Relaxed point defects in GeS2 (P42/nmc)

Each is one defect in a periodic cell, named by the atoms that it adds and removes. Nearby atoms may have rearranged, and its site needn't be the most stable one. Unless it was free, the lattice is the bulk crystal's, which may come from another functional.

Cr in place of one Ge atom (CrGe15S32, charge +2, atomic moments summing to 1.7 μB), loosely relaxed in r2SCAN+rVV10:
48
Lattice="6.9519 6.9519 0 -6.9519 6.9519 0 0 0 11.007" pbc="T T T"
S -2.59 4.346 1.328
S 0.887 4.345 1.339
S -6.055 7.826 1.335
S -2.584 7.822 1.322
S 0.899 7.822 1.328
S 4.373 7.822 1.33
S -2.592 11.297 1.324
S 0.889 11.302 1.335
Ge -2.602 2.607 2.731
Ge 0.876 2.609 2.739
Ge -6.075 6.088 2.735
Ge -2.602 6.086 2.726
Ge 0.874 6.086 2.732
Ge 4.349 6.083 2.729
Ge -2.603 9.559 2.724
Ge 0.875 9.561 2.728
S -0.866 2.606 4.172
S -4.336 6.09 4.167
S -0.869 6.09 4.162
S 2.611 6.084 4.166
S -4.335 9.553 4.169
S -0.869 9.558 4.159
S 2.609 9.56 4.165
S -0.864 13.037 4.167
S 0.855 4.328 6.812
S -2.575 4.374 6.808
S -2.568 11.269 6.829
S 0.844 11.322 6.831
S 0.821 7.828 6.873
S 4.346 7.818 6.87
S -6.04 7.811 6.954
S -2.694 7.839 6.979
Ge 2.612 4.382 8.191
Ge 2.617 11.267 8.188
Ge -0.863 4.348 8.26
Cr -4.371 7.825 8.286
Ge -0.86 7.824 8.344
Ge 2.585 7.826 8.266
Ge 6.038 7.82 8.325
Ge -0.865 11.298 8.292
S -4.341 6.122 9.564
S -4.371 9.527 9.565
S -0.87 2.629 9.695
S -0.922 6.058 9.707
S 2.578 6.067 9.652
S -0.92 9.578 9.725
S 2.586 9.584 9.652
S -0.872 13.025 9.715

Cr in place of one Ge atom (CrGe15S32, atomic moments summing to 1.7 μB), loosely relaxed in r2SCAN+rVV10:
48
Lattice="6.9519 6.9519 0 -6.9519 6.9519 0 0 0 11.007" pbc="T T T"
S -2.587 4.342 1.333
S 0.895 4.349 1.342
S -6.061 7.821 1.342
S -2.586 7.822 1.327
S 0.893 7.821 1.338
S 4.367 7.822 1.342
S -2.587 11.302 1.333
S 0.895 11.293 1.342
Ge 0.871 2.609 2.749
Ge -6.079 6.08 2.749
Ge -2.599 6.085 2.738
Ge -2.6 9.559 2.738
Ge -2.603 2.608 2.752
Ge 0.872 6.085 2.752
Ge 4.35 6.083 2.752
Ge 0.872 9.557 2.751
S -0.866 2.608 4.166
S -4.337 6.086 4.152
S -0.869 6.088 4.158
S 2.61 6.083 4.164
S -4.338 9.556 4.152
S -0.87 9.555 4.156
S 2.61 9.559 4.165
S -0.864 13.034 4.165
S -5.987 7.829 6.846
S -2.681 7.82 6.839
S 0.84 7.826 6.84
S 4.354 7.825 6.836
S 0.87 4.327 6.855
S -2.607 4.38 6.854
S -2.605 11.269 6.857
S 0.87 11.325 6.854
Ge -0.839 0.87 8.227
Ge -0.916 7.824 8.239
Ge 2.597 7.828 8.241
Ge 2.607 4.313 8.281
Ge -4.345 4.388 8.28
Ge -0.871 4.354 8.266
Cr -4.345 7.827 8.293
Ge -0.869 11.294 8.267
S -0.877 2.604 9.656
S 2.558 2.562 9.699
S -4.409 6.139 9.698
S -0.915 6.091 9.671
S 2.584 6.087 9.654
S 6.073 6.09 9.659
S -0.911 9.557 9.672
S 2.586 9.568 9.656

Cr in place of one Ge atom (CrGe15S32, charge -2, atomic moments summing to 3.2 μB), loosely relaxed in r2SCAN+rVV10:
48
Lattice="6.9519 6.9519 0 -6.9519 6.9519 0 0 0 11.007" pbc="T T T"
S -2.584 4.342 1.334
S 0.906 4.341 1.32
S -6.048 7.821 1.312
S -2.587 7.821 1.329
S 0.885 7.821 1.346
S 4.369 7.821 1.344
S -2.584 11.301 1.337
S 0.905 11.301 1.319
Ge 0.871 2.604 2.722
Ge -6.081 6.086 2.722
Ge -2.608 6.085 2.745
Ge 0.858 6.075 2.746
Ge -2.609 9.557 2.745
Ge 0.857 9.567 2.745
Ge -2.606 2.612 2.753
Ge 4.347 6.079 2.755
S -4.353 6.091 4.149
S -0.862 2.605 4.152
S 2.598 2.597 4.15
S -0.879 6.093 4.166
S 2.603 6.085 4.161
S -0.88 9.548 4.166
S 2.602 9.557 4.16
S -0.861 13.037 4.152
S 0.842 0.864 6.745
S -2.606 7.824 6.786
S 0.877 7.824 6.828
S 4.297 7.824 6.813
S -2.63 4.341 6.897
S 0.895 4.353 6.902
S 4.321 4.357 6.898
S 0.892 11.292 6.899
Ge -0.824 0.867 8.136
Ge -0.939 7.822 8.167
Ge 2.593 7.831 8.231
Ge -0.872 4.346 8.271
Cr -4.378 7.84 8.29
Ge -0.872 11.294 8.271
Ge 2.606 4.304 8.382
Ge -4.349 4.408 8.377
S -0.89 2.574 9.623
S -0.865 6.103 9.641
S 6.056 6.112 9.625
S -0.86 9.536 9.642
S 2.591 6.136 9.681
S 2.596 9.529 9.68
S 2.616 2.65 9.796
S -4.349 6.068 9.784

Cr in place of one Ge atom (CrGe15S32, charge -1, atomic moments summing to 2.5 μB), loosely relaxed in r2SCAN+rVV10:
48
Lattice="6.9519 6.9519 0 -6.9519 6.9519 0 0 0 11.007" pbc="T T T"
S -2.582 4.343 1.333
S 0.902 4.349 1.337
S -6.061 7.819 1.329
S -2.59 7.821 1.326
S 0.889 7.82 1.339
S 4.369 7.82 1.346
S -2.582 11.298 1.332
S 0.902 11.291 1.334
Ge 0.876 2.605 2.74
Ge -6.077 6.08 2.739
Ge -2.602 6.087 2.74
Ge -2.603 9.555 2.74
Ge 0.868 9.559 2.749
Ge -2.599 2.611 2.753
Ge 0.867 6.081 2.751
Ge 4.353 6.077 2.752
S -0.86 2.606 4.161
S -4.342 6.088 4.153
S -0.871 6.087 4.16
S 2.609 6.081 4.161
S -4.341 9.552 4.155
S -0.871 9.556 4.158
S 2.609 9.561 4.16
S -0.86 13.035 4.161
S -2.599 7.814 6.758
S 0.885 7.826 6.821
S 4.352 7.827 6.831
S 4.317 4.342 6.884
S -2.632 4.354 6.876
S 0.869 4.358 6.876
S -5.994 7.818 6.857
S 0.868 11.292 6.872
Ge -0.812 0.869 8.198
Ge -0.907 7.819 8.177
Ge 2.613 7.837 8.241
Ge -0.883 4.341 8.265
Ge 2.587 4.315 8.333
Ge -4.362 4.401 8.323
Cr -4.267 7.841 8.306
Ge -0.88 11.297 8.267
S -0.894 6.101 9.639
S 6.036 6.096 9.65
S -0.896 9.536 9.639
S -0.918 2.592 9.651
S 2.5 2.615 9.748
S -4.441 6.103 9.734
S 2.58 6.12 9.673
S 2.58 9.554 9.673

Cr in place of one Ge atom (CrGe15S32, charge +1, atomic moments summing to 1 μB), loosely relaxed in r2SCAN+rVV10:
48
Lattice="6.9519 6.9519 0 -6.9519 6.9519 0 0 0 11.007" pbc="T T T"
S -2.59 4.346 1.338
S 0.886 4.342 1.35
S -2.591 7.824 1.324
S 0.896 7.82 1.334
S 4.371 7.826 1.344
S -2.593 11.303 1.33
S 0.888 11.303 1.345
S -6.059 7.823 1.351
Ge -2.603 6.09 2.74
Ge 0.874 6.085 2.75
Ge -2.602 9.562 2.736
Ge 0.876 9.559 2.745
Ge -2.597 2.61 2.758
Ge 0.88 2.607 2.763
Ge -6.074 6.084 2.761
Ge 4.352 6.086 2.753
S -0.861 2.609 4.175
S -4.333 6.089 4.165
S -0.871 6.092 4.155
S 2.61 6.084 4.163
S -4.329 9.557 4.165
S -0.869 9.557 4.15
S 2.609 9.56 4.163
S -0.864 13.035 4.169
S 0.859 4.325 6.801
S -2.574 4.377 6.8
S -2.565 11.266 6.821
S 0.847 11.323 6.824
S -6.039 7.81 6.947
S 0.818 7.827 6.86
S 4.345 7.819 6.856
S -2.697 7.839 6.975
Ge -0.86 4.347 8.247
Ge 2.614 4.379 8.182
Ge 2.619 11.268 8.181
Cr -4.373 7.824 8.282
Ge -0.859 7.824 8.335
Ge 2.583 7.824 8.25
Ge 6.036 7.821 8.313
Ge -0.863 11.298 8.283
S -4.342 6.119 9.561
S 2.576 6.068 9.642
S -4.371 9.529 9.562
S 2.583 9.58 9.642
S -0.877 2.629 9.685
S -0.919 6.056 9.698
S 6.073 6.075 9.705
S -0.918 9.578 9.718

Cr in place of one Ge atom (CrGe15S32, charge -4), loosely relaxed in r2SCAN+rVV10:
48
Lattice="6.9519 6.9519 0 -6.9519 6.9519 0 0 0 11.007" pbc="T T T"
S -2.868 10.973 1.076
S 4.15 8.024 1.162
S 0.699 4.334 1.312
S -2.759 4.343 1.402
S -2.694 7.679 1.363
S 0.752 7.821 1.358
S 0.77 0.779 1.469
S 0.697 11.377 1.485
Ge 4.764 6.014 2.426
Ge -2.848 9.503 2.63
Ge 0.655 2.601 2.736
Ge 1.053 6.065 2.73
Ge 4.103 9.5 2.721
Ge -2.485 6.024 2.819
Ge 0.667 9.554 2.79
Ge -6.027 6.076 3.044
S 2.872 6.03 3.947
S -1.099 2.602 4.14
S 2.394 2.576 4.128
S -1.163 9.556 4.119
S -0.689 6.062 4.173
S 2.388 9.467 4.218
S -4.145 6.059 4.294
S -0.602 13.079 4.566
S 4.14 8.079 6.511
S 0.732 7.885 6.771
S 1.04 4.434 6.864
S -2.434 4.496 6.866
S -2.658 7.909 6.935
S 0.989 11.37 6.943
S 0.965 0.988 6.994
S -2.386 11.412 6.977
Ge 2.588 7.965 8.012
Ge -0.713 4.326 8.272
Ge 2.755 4.405 8.347
Ge -4.192 4.471 8.318
Ge 5.92 7.693 8.27
Ge -0.888 7.822 8.285
Cr -4.347 7.899 8.254
Ge -0.688 11.311 8.453
S 2.725 6.319 9.542
S -4.306 6.292 9.645
S -4.425 9.463 9.637
S 2.65 9.579 9.569
S -0.832 2.655 9.672
S -0.783 6.075 9.678
S -0.833 9.49 9.742
S -0.606 12.862 9.973

One S vacancy (Ge20S39), relaxed in HSE06+D3(BJ):
59
Lattice="3.4541 10.3623 0 13.8164 6.9082 0 3.4541 3.4541 -10.769" pbc="T T T"
S 11.229 7.772 -9.564
S 7.745 7.939 -9.537
S 14.908 11.133 -9.514
S 11.293 11.282 -9.547
S 7.792 11.565 -9.49
S 18.118 14.34 -9.486
S 14.618 14.625 -9.545
S 11.003 14.774 -9.516
S 18.165 17.965 -9.534
Ge 11.244 9.52 -8.174
Ge 7.771 9.719 -8.165
Ge 18.138 16.186 -8.161
Ge 14.663 16.387 -8.172
Ge 7.715 6.18 -8.131
Ge 14.739 9.364 -8.131
Ge 14.707 12.892 -8.128
Ge 11.201 13.014 -8.13
Ge 4.313 5.676 -8.042
Ge 7.779 13.32 -8.045
S 9.477 6.079 -6.775
S 6.047 9.498 -6.763
S 12.975 9.465 -6.776
S 9.512 9.582 -6.776
S 12.953 12.954 -6.763
S 16.394 16.322 -6.774
S 2.599 2.552 -6.674
S 6.04 6.081 -6.671
S 16.383 12.903 -6.673
S 9.525 13.003 -6.675
S 11.21 7.765 -4.163
S 7.785 11.23 -4.165
S 18.127 18.129 -4.179
S 4.323 4.323 -4.131
S 4.313 7.767 -4.145
S 7.769 7.771 -4.144
S 11.232 11.224 -4.134
S 14.668 11.226 -4.136
S 11.237 14.68 -4.115
S 14.669 14.674 -4.127
Ge 12.946 7.764 -2.775
Ge 6.043 11.232 -2.782
Ge 2.583 4.322 -2.743
Ge 6.048 4.323 -2.724
Ge 6.041 7.779 -2.744
Ge 9.497 7.764 -2.742
Ge 9.497 11.225 -2.743
Ge 12.952 11.216 -2.725
Ge 12.955 14.668 -2.707
Ge 16.405 14.676 -2.741
S 2.576 2.58 -1.362
S 6.04 9.524 -1.362
S 16.413 16.415 -1.356
S 2.588 6.044 -1.336
S 9.51 6.047 -1.323
S 6.042 6.062 -1.331
S 9.494 9.495 -1.345
S 12.949 9.466 -1.349
S 9.481 12.949 -1.333
S 12.95 12.931 -1.311

P in place of one S atom (Ge16PS31, charge -1), relaxed in r2SCAN+rVV10:
48
Lattice="6.9519 6.9519 0 -6.9519 6.9519 0 0 0 11.007" pbc="T T T"
P -6.072 7.821 1.032
S 0.898 4.42 1.317
S 0.897 11.222 1.317
S -2.581 4.345 1.353
S -2.527 7.821 1.36
S 0.883 7.821 1.392
S 4.293 7.821 1.36
S -2.581 11.296 1.355
Ge 0.883 2.528 2.559
Ge -6.071 6.163 2.559
Ge -2.585 2.606 2.771
Ge -2.613 6.085 2.769
Ge 0.874 6.076 2.783
Ge 4.366 6.085 2.771
Ge -2.611 9.556 2.77
Ge 0.876 9.566 2.783
S -0.813 2.617 4.104
S 2.564 2.61 4.102
S -4.388 6.079 4.102
S -0.813 13.024 4.104
S -0.875 6.077 4.188
S 2.622 6.074 4.187
S -0.874 9.564 4.188
S 2.623 9.568 4.187
S -2.601 4.339 6.84
S 4.351 4.354 6.839
S 0.854 7.822 6.832
S 0.868 0.87 6.9
S 0.882 4.34 6.852
S -2.656 7.822 6.875
S 4.362 7.823 6.859
S 0.882 11.305 6.851
Ge -0.887 7.823 8.247
Ge 2.599 7.823 8.24
Ge -0.866 4.345 8.252
Ge 2.619 4.342 8.27
Ge -4.334 4.352 8.269
Ge -4.364 7.823 8.333
Ge 6.076 7.822 8.302
Ge -0.866 11.302 8.251
S -0.895 2.627 9.69
S 2.562 2.625 9.722
S -4.392 6.067 9.723
S -0.897 6.09 9.658
S 2.579 6.099 9.659
S 6.056 6.065 9.691
S 2.579 9.546 9.66
S -0.897 9.556 9.657

P in place of one S atom (Ge16PS31, atomic moments summing to 0.5 μB), relaxed in r2SCAN+rVV10:
48
Lattice="6.9519 6.9519 0 -6.9519 6.9519 0 0 0 11.007" pbc="T T T"
P -6.013 7.821 1.182
S -2.583 4.349 1.333
S 0.891 4.376 1.32
S -2.743 7.822 1.345
S 0.888 7.822 1.301
S 4.523 7.823 1.334
S -2.583 11.297 1.334
S 0.892 11.267 1.32
Ge 0.874 2.61 2.71
Ge -6.077 6.082 2.711
Ge 0.874 6.094 2.717
Ge 0.874 9.549 2.717
Ge -2.577 2.62 2.754
Ge -2.625 6.07 2.763
Ge 4.375 6.075 2.755
Ge -2.627 9.575 2.763
S -0.865 6.111 4.138
S 2.613 6.112 4.133
S -0.866 9.533 4.137
S 2.613 9.533 4.132
S -0.851 2.642 4.163
S 2.593 2.644 4.166
S -4.358 6.048 4.166
S -0.85 13.003 4.163
S 4.346 4.347 6.85
S -2.623 7.821 6.85
S 0.858 7.822 6.846
S 0.862 0.87 6.861
S -2.606 4.343 6.851
S 0.868 4.349 6.853
S 4.342 7.821 6.854
S 0.868 11.294 6.854
Ge -0.872 4.354 8.264
Ge 2.606 4.355 8.263
Ge -4.354 7.822 8.271
Ge -0.883 7.821 8.257
Ge 2.596 7.821 8.258
Ge 6.074 7.821 8.271
Ge -0.873 11.289 8.264
Ge 2.606 11.288 8.264
S -0.898 2.614 9.676
S 2.58 2.615 9.676
S -4.372 6.076 9.675
S -0.897 6.09 9.674
S 2.582 6.09 9.675
S 6.054 6.077 9.676
S -0.898 9.553 9.674
S 2.581 9.552 9.674

P in place of one S atom (Ge32PS63, charge +1), relaxed in r2SCAN+rVV10:
96
Lattice="-13.9039 0 0 0 -13.9039 0 -6.9519 -6.9519 11.007" pbc="T T T"
S -6.26 -13.033 1.277
S -2.408 -13.036 1.283
S -6.109 -9.542 1.3
S -2.598 -9.545 1.302
S -13.045 -6.08 1.324
S -9.558 -6.08 1.309
S -6.088 -6.081 1.316
S -2.613 -6.082 1.318
S -6.11 -2.619 1.301
S -2.597 -2.619 1.305
P -12.418 -13.032 1.361
S -9.579 -9.577 1.374
S -13.022 -9.545 1.375
S -13.021 -2.614 1.376
S -9.579 -2.584 1.373
S -10.236 -13.031 1.496
Ge -6.088 -14.781 2.683
Ge -2.567 -14.783 2.697
Ge -6.086 -11.286 2.682
Ge -2.565 -11.287 2.693
Ge -6.076 -7.813 2.732
Ge -2.602 -7.815 2.732
Ge -6.073 -4.351 2.732
Ge -2.601 -4.351 2.734
Ge -12.956 -14.837 2.838
Ge -12.953 -11.229 2.835
Ge -13.04 -7.79 2.757
Ge -9.558 -7.788 2.752
Ge -13.038 -4.371 2.756
Ge -9.555 -4.374 2.752
Ge -9.636 -14.911 2.922
Ge -9.635 -11.156 2.924
S -4.337 -14.753 4.079
S -14.758 -11.327 4.146
S -4.333 -11.336 4.076
S -4.342 -7.844 4.144
S -4.34 -4.341 4.146
S -14.76 -14.764 4.152
S -7.809 -14.736 4.152
S -7.807 -11.352 4.152
S -14.779 -7.831 4.161
S -11.291 -7.79 4.161
S -7.813 -7.835 4.15
S -14.777 -4.354 4.161
S -11.289 -4.391 4.16
S -7.811 -4.348 4.15
S -11.304 -14.902 4.359
S -11.305 -11.187 4.36
S -16.499 -16.494 6.818
S -6.087 -16.501 6.828
S -16.507 -13.025 6.843
S -16.5 -9.558 6.82
S -6.087 -9.555 6.826
S -16.507 -6.074 6.808
S -13.031 -6.074 6.839
S -9.561 -6.073 6.845
S -6.092 -6.075 6.813
S -13.03 -16.51 6.853
S -9.55 -16.508 6.86
S -13.035 -13.026 6.857
S -9.552 -13.026 6.861
S -6.08 -13.027 6.85
S -13.032 -9.541 6.852
S -9.55 -9.541 6.858
Ge -18.241 -16.5 8.22
Ge -18.242 -9.569 8.221
Ge -18.249 -6.083 8.21
Ge -14.779 -6.082 8.235
Ge -7.815 -6.083 8.244
Ge -14.776 -16.51 8.252
Ge -11.292 -16.512 8.27
Ge -7.807 -16.511 8.264
Ge -18.241 -13.034 8.256
Ge -14.775 -13.033 8.264
Ge -11.294 -13.034 8.271
Ge -7.811 -13.034 8.271
Ge -14.776 -9.557 8.253
Ge -11.292 -9.556 8.268
Ge -7.807 -9.558 8.262
Ge -11.297 -6.083 8.259
S -18.237 -18.246 9.621
S -18.239 -7.824 9.623
S -14.78 -18.256 9.657
S -11.287 -18.253 9.676
S -7.794 -18.257 9.666
S -18.237 -14.782 9.655
S -14.767 -14.778 9.67
S -11.283 -14.773 9.679
S -7.8 -14.777 9.677
S -18.238 -11.288 9.657
S -14.766 -11.291 9.67
S -11.283 -11.296 9.678
S -7.801 -11.293 9.677
S -14.781 -7.812 9.659
S -11.288 -7.818 9.675
S -7.794 -7.815 9.666

Ga in place of one Ge atom (GaGe15S32, charge +1), loosely relaxed in r2SCAN+rVV10:
48
Lattice="6.9519 6.9519 0 -6.9519 6.9519 0 0 0 11.007" pbc="T T T"
S 0.915 4.306 1.335
S -6.031 7.801 1.319
S -2.564 7.812 1.33
S 0.911 7.776 1.337
S 4.389 7.8 1.346
S 0.899 11.246 1.325
S -2.575 11.263 1.34
S -2.566 4.321 1.352
Ge 0.903 2.574 2.748
Ge 0.905 6.041 2.743
Ge -6.043 6.051 2.718
Ge -2.578 6.068 2.741
Ge 4.385 6.055 2.747
Ge 0.912 9.515 2.746
Ge -2.565 2.585 2.761
Ge -2.573 9.531 2.76
S -4.324 6.065 4.145
S -0.84 6.06 4.142
S -0.817 13.013 4.146
S -0.829 2.572 4.169
S 2.644 6.062 4.156
S -4.321 9.527 4.167
S -0.827 9.543 4.161
S 2.643 9.549 4.162
S -2.357 7.831 6.626
S 0.625 4.422 6.718
S 4.271 4.45 6.726
S 1.108 7.946 6.742
S 4.542 7.905 6.941
S -2.853 4.395 6.967
S 0.774 11.503 6.958
S 1.223 1.26 7.515
Ge 2.454 4.347 7.991
Ge -0.686 8.011 8.056
Ge -1.015 4.485 8.262
Ga -3.608 7.115 8.299
Ge 2.715 7.714 8.259
Ge -1.035 11.471 8.269
Ge -0.879 1.027 8.538
Ge 2.426 11.116 8.458
S 2.193 2.271 9.038
S -0.961 6.334 9.546
S 2.499 5.89 9.576
S -1.07 9.66 9.565
S -0.97 2.854 9.814
S 5.953 6.169 9.813
S 2.463 9.317 9.771
S -4.386 5.817 9.909

Ga in place of one Ge atom (GaGe31S64, charge -1), relaxed in r2SCAN+rVV10:
96
Lattice="-13.9039 0 0 0 -13.9039 0 -6.9519 -6.9519 11.007" pbc="T T T"
S -13.049 -13.032 1.349
S -9.573 -13.033 1.347
S -6.095 -13.033 1.338
S -2.621 -13.033 1.342
S -13.05 -9.561 1.346
S -9.57 -9.561 1.346
S -6.09 -9.56 1.331
S -2.625 -9.562 1.335
S -13.051 -6.081 1.341
S -9.573 -6.08 1.341
S -6.092 -6.08 1.325
S -2.627 -6.08 1.329
S -13.05 -2.6 1.345
S -9.572 -2.6 1.345
S -6.092 -2.601 1.332
S -2.626 -2.599 1.336
Ge -6.08 -14.773 2.749
Ge -6.08 -11.293 2.749
Ge -6.078 -7.819 2.736
Ge -2.607 -7.82 2.737
Ge -6.078 -4.344 2.736
Ge -2.607 -4.343 2.739
Ge -13.033 -14.769 2.765
Ge -9.555 -14.769 2.764
Ge -2.602 -14.773 2.754
Ge -13.033 -11.297 2.766
Ge -9.555 -11.298 2.765
Ge -2.602 -11.294 2.753
Ge -13.034 -7.821 2.751
Ge -9.555 -7.82 2.751
Ge -13.034 -4.342 2.751
Ge -9.555 -4.342 2.752
S -14.771 -14.779 4.17
S -11.292 -14.78 4.173
S -7.811 -14.78 4.166
S -4.341 -14.782 4.164
S -14.772 -11.313 4.171
S -11.292 -11.312 4.174
S -7.81 -11.312 4.166
S -4.341 -11.307 4.163
S -14.773 -7.833 4.158
S -11.293 -7.833 4.161
S -7.812 -7.833 4.156
S -4.341 -7.831 4.154
S -14.773 -4.355 4.158
S -11.293 -4.355 4.162
S -7.812 -4.355 4.157
S -4.342 -4.355 4.155
S -16.525 -16.508 6.846
S -6.097 -16.508 6.846
S -16.545 -13.025 6.841
S -13.083 -13.024 6.825
S -9.537 -13.024 6.823
S -6.074 -13.024 6.84
S -16.523 -9.541 6.845
S -6.097 -9.541 6.846
S -13.042 -16.523 6.869
S -9.58 -16.522 6.871
S -13.04 -9.526 6.868
S -9.581 -9.526 6.87
S -16.523 -6.072 6.852
S -13.049 -6.072 6.856
S -9.569 -6.072 6.857
S -6.096 -6.072 6.852
Ge -14.765 -13.034 8.213
Ge -7.852 -13.033 8.21
Ge -18.261 -16.508 8.256
Ge -14.779 -16.503 8.263
Ge -11.31 -16.487 8.311
Ge -7.839 -16.502 8.263
Ge -18.26 -13.035 8.25
Ga -11.307 -13.033 8.261
Ge -18.26 -9.561 8.255
Ge -14.777 -9.565 8.262
Ge -11.309 -9.58 8.311
Ge -7.84 -9.565 8.262
Ge -18.26 -6.082 8.263
Ge -14.781 -6.083 8.27
Ge -11.308 -6.082 8.275
Ge -7.834 -6.082 8.27
S -11.295 -18.268 9.682
S -18.246 -18.249 9.674
S -14.778 -18.249 9.679
S -7.811 -18.248 9.679
S -18.247 -14.776 9.669
S -14.795 -14.765 9.656
S -11.298 -14.806 9.701
S -7.797 -14.763 9.654
S -18.248 -11.295 9.668
S -14.795 -11.305 9.656
S -11.298 -11.264 9.7
S -7.798 -11.305 9.654
S -18.245 -7.822 9.673
S -14.776 -7.822 9.679
S -11.294 -7.801 9.682
S -7.81 -7.822 9.679

Ga in place of one Ge atom (GaGe31S64, atomic moments summing to 0.7 μB), relaxed in r2SCAN+rVV10:
96
Lattice="-13.9039 0 0 0 -13.9039 0 -6.9519 -6.9519 11.007" pbc="T T T"
S -13.046 -13.032 1.343
S -9.569 -13.033 1.344
S -6.093 -13.033 1.34
S -2.617 -13.033 1.346
S -13.047 -9.557 1.342
S -9.568 -9.557 1.341
S -6.089 -9.558 1.337
S -2.621 -9.558 1.339
S -13.047 -6.081 1.341
S -9.571 -6.08 1.339
S -6.091 -6.081 1.334
S -2.622 -6.081 1.336
S -13.047 -2.604 1.343
S -9.57 -2.605 1.342
S -6.091 -2.603 1.338
S -2.62 -2.603 1.341
Ge -6.08 -7.819 2.746
Ge -2.607 -7.819 2.748
Ge -6.08 -4.345 2.746
Ge -2.606 -4.345 2.748
Ge -13.032 -14.77 2.758
Ge -9.557 -14.772 2.757
Ge -6.081 -14.774 2.752
Ge -2.603 -14.775 2.756
Ge -13.032 -11.296 2.758
Ge -9.556 -11.295 2.757
Ge -6.081 -11.294 2.751
Ge -2.603 -11.292 2.755
Ge -13.033 -7.82 2.752
Ge -9.557 -7.819 2.751
Ge -13.033 -4.344 2.753
Ge -9.557 -4.345 2.752
S -14.769 -14.778 4.169
S -11.293 -14.778 4.168
S -7.816 -14.781 4.165
S -4.342 -14.781 4.167
S -14.77 -11.309 4.169
S -11.292 -11.309 4.167
S -7.815 -11.31 4.165
S -4.342 -11.306 4.166
S -14.77 -7.832 4.163
S -11.294 -7.831 4.163
S -7.817 -7.831 4.161
S -4.343 -7.831 4.163
S -14.77 -4.353 4.164
S -11.294 -4.353 4.164
S -7.817 -4.355 4.162
S -4.343 -4.354 4.163
S -16.524 -16.502 6.847
S -6.095 -16.503 6.848
S -16.542 -13.026 6.843
S -13.077 -13.024 6.826
S -9.543 -13.025 6.828
S -6.077 -13.025 6.844
S -16.524 -9.548 6.849
S -6.096 -9.547 6.848
S -13.04 -16.501 6.868
S -9.581 -16.499 6.87
S -13.039 -9.55 6.869
S -9.582 -9.548 6.871
S -16.523 -6.073 6.854
S -13.051 -6.072 6.855
S -9.567 -6.072 6.853
S -6.095 -6.072 6.854
Ge -14.774 -13.035 8.217
Ge -7.844 -13.034 8.217
Ge -18.26 -16.514 8.261
Ge -14.788 -16.509 8.267
Ge -11.309 -16.495 8.315
Ge -7.83 -16.507 8.267
Ge -18.26 -13.035 8.257
Ga -11.309 -13.032 8.281
Ge -18.261 -9.556 8.261
Ge -14.787 -9.563 8.269
Ge -11.31 -9.574 8.317
Ge -7.83 -9.561 8.268
Ge -18.26 -6.082 8.267
Ge -14.788 -6.084 8.274
Ge -11.307 -6.082 8.274
Ge -7.827 -6.083 8.273
S -11.298 -18.267 9.684
S -18.249 -18.249 9.679
S -14.772 -18.249 9.683
S -7.821 -18.248 9.682
S -18.248 -14.776 9.676
S -14.78 -14.762 9.663
S -11.299 -14.809 9.716
S -7.814 -14.761 9.663
S -18.248 -11.296 9.676
S -14.78 -11.311 9.664
S -11.3 -11.261 9.717
S -7.813 -11.309 9.662
S -18.248 -7.822 9.679
S -14.772 -7.824 9.683
S -11.297 -7.802 9.685
S -7.822 -7.823 9.683

N in place of one S atom (Ge16NS31, atomic moments summing to 0.7 μB), loosely relaxed in r2SCAN+rVV10:
48
Lattice="6.9519 6.9519 0 -6.9519 6.9519 0 0 0 11.007" pbc="T T T"
S 0.902 4.18 1.325
S -2.573 4.376 1.304
S 4.57 7.843 1.251
S 0.749 7.869 1.256
S -2.555 11.326 1.285
S -4.043 7.619 1.395
S 0.931 11.446 1.384
N -5.577 7.769 2.053
Ge 0.753 6.051 2.609
Ge 4.275 6.095 2.65
Ge -2.436 2.613 2.671
Ge -2.429 9.508 2.696
Ge 0.971 9.607 2.726
Ge -2.905 6.015 2.788
Ge 1.097 2.556 2.894
Ge 0.81 13.08 2.924
S 2.478 6.131 4.024
S -1.028 6.21 4.002
S -0.735 2.639 4.149
S 2.776 9.482 4.058
S 5.927 6.19 4.172
S -4.104 9.685 4.237
S -0.666 9.698 4.206
S -4.452 5.891 4.374
S -2.581 4.337 6.821
S 0.873 4.361 6.837
S 4.351 4.354 6.845
S -6.065 7.826 6.808
S -2.549 7.826 6.811
S 0.91 7.815 6.841
S 4.36 7.821 6.843
S 0.855 11.262 6.826
Ge -0.843 0.871 8.237
Ge -4.31 7.811 8.197
Ge -0.834 7.83 8.245
Ge 2.611 11.272 8.21
Ge 2.609 4.346 8.25
Ge -0.863 4.351 8.251
Ge 2.629 7.811 8.267
Ge -0.867 11.302 8.257
S -4.343 6.067 9.596
S -4.339 9.534 9.627
S -0.854 2.607 9.655
S -0.868 6.094 9.66
S 2.609 6.07 9.677
S -0.868 9.563 9.666
S 2.611 9.562 9.656
S -0.852 13.049 9.658
